Relaxed structures: Fm-3m Pt(111) on Pm-3m PrMg(111)

4 cells of Pt(111) on 1 of PrMg(111), with [1-10] along [10-1]; the film is strained by −0.7% and −0.7% in the plane and +1.1% along its normal. The learned potential PET-MAD placed the film on the substrate, for up to three pairs of terminations. DFT then relaxed up to 6 Å on each side of the interface, with the rest of the substrate held and the rest of the film rigid, and the same atoms of each slab alone.

The interface (Mg6Pr6Pt24), relaxed in r2SCAN+rVV10:
36
Lattice="5.5288 0 0 -2.7644 4.7881 0 0 0 40.32" pbc="T T F"
Pr 2.764 4.773 7.317
Mg 0 3.181 8.466
Pr 2.764 1.59 9.457
Mg 2.765 4.785 10.587
Pr -0.002 3.191 11.829
Mg 2.764 1.596 12.95
Pr 0 0 14.079
Mg -0.003 3.198 15.293
Pr 2.771 1.599 16.161
Mg 0.012 0.01 17.736
Pr 0.024 3.201 19.053
Mg 2.787 1.607 19.465
Pt 0.039 0 20.379
Pt 2.804 0.003 21.513
Pt -1.344 2.395 21.512
Pt 1.414 2.4 21.528
Pt 1.394 0.795 23.754
Pt 4.194 0.797 23.759
Pt 0.027 3.203 23.805
Pt 2.796 3.223 23.754
Pt -0.009 1.622 26.061
Pt 2.756 1.628 26.079
Pt -1.395 4.025 26.057
Pt 1.379 4.026 26.061
Pt 2.709 0.059 28.337
Pt 5.474 0.059 28.337
Pt 1.327 2.454 28.337
Pt 4.092 2.454 28.337
Pt 1.328 0.858 30.61
Pt 4.092 0.858 30.61
Pt -0.054 3.252 30.61
Pt 2.71 3.252 30.61
Pt -0.058 1.658 32.922
Pt 2.707 1.658 32.922
Pt -1.44 4.052 32.922
Pt 1.325 4.052 32.922

The strained slab of Fm-3m Pt(111) alone (Pt24), relaxed in r2SCAN+rVV10:
24
Lattice="5.5288 0 0 -2.7644 4.7881 0 0 0 25.6" pbc="T T F"
Pt -1.219 2.335 7.088
Pt 1.546 2.335 7.088
Pt -2.601 4.729 7.088
Pt 0.163 4.729 7.088
Pt 1.504 0.762 9.398
Pt 4.268 0.762 9.398
Pt 0.122 3.156 9.398
Pt 2.886 3.156 9.398
Pt 0.05 1.601 11.672
Pt 2.814 1.601 11.672
Pt -1.332 3.995 11.672
Pt 1.432 3.995 11.672
Pt 0.029 0.017 13.936
Pt 2.794 0.017 13.936
Pt -1.353 2.411 13.936
Pt 1.411 2.411 13.936
Pt 1.412 0.816 16.209
Pt 4.176 0.816 16.209
Pt 0.03 3.21 16.209
Pt 2.794 3.21 16.209
Pt 0.027 1.616 18.521
Pt 2.791 1.616 18.521
Pt -1.356 4.01 18.521
Pt 1.409 4.01 18.521

The interface (Mg6Pr6Pt24), relaxed in r2SCAN+rVV10:
36
Lattice="5.5288 0 0 -2.7644 4.7881 0 0 0 40.32" pbc="T T F"
Mg 0.002 3.179 7.388
Pr 2.764 1.582 8.309
Mg 2.763 4.775 9.227
Pr -0.004 3.187 10.554
Mg 2.764 1.593 11.684
Pr 0 0 12.822
Mg 0 3.192 13.951
Pr 2.768 1.592 15.281
Mg 2.762 4.786 15.96
Pr 0.007 3.181 17.439
Pr 2.762 4.776 19.2
Mg 2.767 1.584 19.291
Pt -0.001 3.178 20.238
Pt 1.398 0.803 21.495
Pt 4.122 0.797 21.51
Pt 2.757 3.155 21.495
Pt -1.37 2.398 23.742
Pt 1.357 2.394 23.748
Pt -0.01 4.754 23.742
Pt 2.757 4.778 23.773
Pt 0.013 1.578 26.039
Pt -1.366 3.966 26.039
Pt 1.391 3.966 26.039
Pt 2.777 1.574 26.061
Pt 1.424 0.759 28.316
Pt 4.189 0.759 28.316
Pt 0.042 3.153 28.316
Pt 2.807 3.153 28.316
Pt -1.339 2.355 30.589
Pt 1.425 2.355 30.589
Pt -2.721 4.749 30.589
Pt 0.043 4.749 30.589
Pt 0.043 1.561 32.901
Pt 2.808 1.561 32.901
Pt -1.339 3.955 32.901
Pt 1.426 3.955 32.901
